Relaxed structures: Mn2Cr3AlS8

One point defect at a time was put into Mn2Cr3AlS8: S vacancy (next to 1 Al, 2 Cr and 1 Mn); Mn vacancy; Al-on-Mn antisite. The perfect cell has 28 atoms. Its lattice was held, and the atoms relaxed.

A neutral S vacancy (next to 1 Al, 2 Cr and 1 Mn) in Mn2Cr3AlS8 (R-3m), 28-atom cell, spin-polarized, relaxed in r2SCAN:
27
Lattice="-3.5743 6.1908 0 7.1485 0 0 3.5743 2.0636 -11.6393" pbc="T T T"
Mn 3.59 6.182 -10.939
S 3.573 3.93 -10.127
S 1.639 7.308 -10.096
S 5.532 7.323 -10.127
S 7.135 4.135 -9.975
Cr 5.337 3.098 -8.717
Cr 8.931 3.098 -8.727
Cr -0.015 6.211 -8.717
S 3.544 2.081 -7.407
S 5.43 5.119 -7.399
S 7.146 2.294 -7.31
S 1.586 5.046 -7.31
Mn 3.497 6.236 -6.54
Al 6.965 4.233 -5.903
Mn 3.263 2.243 -4.892
S 5.577 3.146 -4.332
S 0.064 5.979 -4.332
S 3.657 6.143 -4.188
Cr 0.056 2.021 -2.919
Cr -1.709 5.114 -2.925
Cr 1.852 5.132 -2.919
S 0.103 4.068 -1.713
S 1.685 0.899 -1.534
S 5.562 0.916 -1.521
S 3.638 4.282 -1.534
Mn 3.616 2.039 -0.731
Al -3.543 6.173 -0.013

A neutral S vacancy (next to 1 Al, 2 Cr and 1 Mn) in Mn2Cr3AlS8 (R-3m), 28-atom cell, spin-polarized, relaxed in PBEsol:
27
Lattice="-3.4999 6.062 0 6.9998 0 0 3.4999 2.0207 -11.4581" pbc="T T T"
Mn 3.518 6.051 -10.781
S 3.51 3.872 -9.947
S 1.631 7.141 -9.926
S 5.402 7.148 -9.947
S 6.996 4.043 -9.833
Cr 1.754 3.028 -8.597
Cr 5.246 3.027 -8.572
Cr 0.002 6.067 -8.572
S 3.478 2.033 -7.284
S 5.355 4.991 -7.262
S 7.017 2.205 -7.215
S 1.599 4.945 -7.215
Mn 3.474 6.077 -6.446
Al 6.916 4.09 -5.74
Mn 3.223 2.18 -4.867
S 5.397 3.084 -4.233
S 0.027 5.908 -4.233
S 3.542 6.038 -4.142
Cr 0.021 2.003 -2.884
Cr -1.717 5.033 -2.881
Cr 1.776 5.043 -2.884
S 0.068 4.002 -1.682
S 1.644 0.918 -1.537
S 5.419 0.913 -1.53
S 3.527 4.18 -1.537
Mn 3.531 2.002 -0.717
Al -3.471 6.045 -0.006

A neutral Mn vacancy in Mn2Cr3AlS8 (R-3m), 28-atom cell, spin-polarized, relaxed in r2SCAN:
27
Lattice="-3.5743 6.1908 0 7.1485 0 0 3.5743 2.0636 -11.6393" pbc="T T T"
Mn 3.574 6.191 -10.888
S 3.574 3.942 -10.128
S 1.627 7.315 -10.128
S 5.522 7.315 -10.128
S 7.149 4.127 -9.994
Cr 1.814 3.08 -8.719
Cr 5.335 3.08 -8.719
Cr 0 6.222 -8.719
S 3.574 2.064 -7.475
S 7.149 2.243 -7.341
S 1.632 5.069 -7.341
S 5.517 5.069 -7.341
Mn 3.574 6.191 -6.546
Al 0 4.127 -5.816
S 1.608 3.199 -4.276
S 5.541 3.199 -4.276
S 0 5.984 -4.276
S 3.574 6.191 -4.163
Cr 0 2.094 -2.939
Cr -1.761 5.144 -2.939
Cr 1.761 5.144 -2.939
S 0 4.127 -1.635
S 1.63 0.941 -1.525
S 5.518 0.941 -1.525
S 3.574 4.308 -1.525
Mn 3.574 2.064 -0.722
Al 3.574 6.191 -0.016

A neutral Mn vacancy in Mn2Cr3AlS8 (R-3m), 28-atom cell, spin-polarized, relaxed in PBEsol:
27
Lattice="-3.4999 6.062 0 6.9998 0 0 3.4999 2.0207 -11.4581" pbc="T T T"
Mn 3.5 6.062 -10.764
S 3.5 3.889 -9.939
S 7 4.041 -9.871
S 1.618 7.149 -9.939
S 5.382 7.149 -9.939
Cr 1.757 3.027 -8.563
Cr 5.243 3.027 -8.563
Cr 0 6.07 -8.563
S 3.5 2.021 -7.382
S 7 2.192 -7.212
S 1.601 4.966 -7.212
S 5.398 4.966 -7.212
Mn 3.5 6.062 -6.469
Al 0 4.041 -5.535
S 1.676 3.073 -4.197
S 5.323 3.073 -4.197
S 0 5.977 -4.197
S 3.5 6.062 -4.144
Cr 7 2.06 -2.942
Cr 1.716 5.032 -2.942
Cr 5.284 5.032 -2.942
S 0 4.041 -1.634
S 1.624 0.938 -1.518
S 5.375 0.938 -1.518
S 3.5 4.186 -1.518
Mn 3.5 2.021 -0.73
Al 3.5 6.062 -0.025

A neutral Al-on-Mn antisite in Mn2Cr3AlS8 (R-3m), 28-atom cell, spin-polarized, relaxed in r2SCAN:
28
Lattice="-3.5743 6.1908 0 7.1485 0 0 3.5743 2.0636 -11.6393" pbc="T T T"
Al 3.574 2.064 -11.602
Mn 3.574 6.191 -10.932
S 3.574 3.944 -10.1
S 1.628 7.314 -10.1
S 5.52 7.314 -10.1
S 7.149 4.127 -9.997
Cr 5.378 3.105 -8.726
Cr 8.919 3.105 -8.726
Cr 7.149 6.172 -8.726
S 3.574 2.064 -7.381
S 7.149 2.245 -7.334
S 1.63 5.068 -7.334
S 5.519 5.068 -7.334
Mn 3.574 6.191 -6.559
Al 7.149 4.127 -5.891
Al 3.574 2.064 -5.106
S 1.683 3.155 -4.338
S 5.465 3.155 -4.338
S 0 6.071 -4.338
S 3.574 6.191 -4.193
Cr 7.149 2.022 -2.898
Cr 1.823 5.18 -2.898
Cr 5.325 5.18 -2.898
S 0 4.127 -1.694
S 1.621 0.936 -1.496
S 5.527 0.936 -1.496
S 3.574 4.319 -1.496
Mn 3.574 2.064 -0.739

A neutral Al-on-Mn antisite in Mn2Cr3AlS8 (R-3m), 28-atom cell, spin-polarized, relaxed in PBEsol:
28
Lattice="-3.4999 6.062 0 6.9998 0 0 3.4999 2.0207 -11.4581" pbc="T T T"
Al 3.5 2.021 -11.417
Mn 3.5 6.062 -10.76
S 3.5 3.889 -9.93
S 7 4.041 -9.869
S 1.618 7.149 -9.93
S 5.382 7.149 -9.93
Cr 5.274 3.045 -8.603
Cr 8.726 3.045 -8.603
Cr 7 6.034 -8.603
S 3.5 2.021 -7.309
S 7 2.171 -7.241
S 1.62 4.976 -7.241
S 5.38 4.976 -7.241
Mn 3.5 6.062 -6.443
Al 7 4.041 -5.795
Al 3.5 2.021 -5.028
S 1.63 3.1 -4.235
S 5.369 3.1 -4.235
S 0 5.924 -4.235
S 3.5 6.062 -4.134
Cr 7 1.987 -2.843
Cr 1.779 5.069 -2.843
Cr 5.221 5.069 -2.843
S 0 4.041 -1.635
S 1.608 0.928 -1.491
S 5.392 0.928 -1.491
S 3.5 4.206 -1.491
Mn 3.5 2.021 -0.722
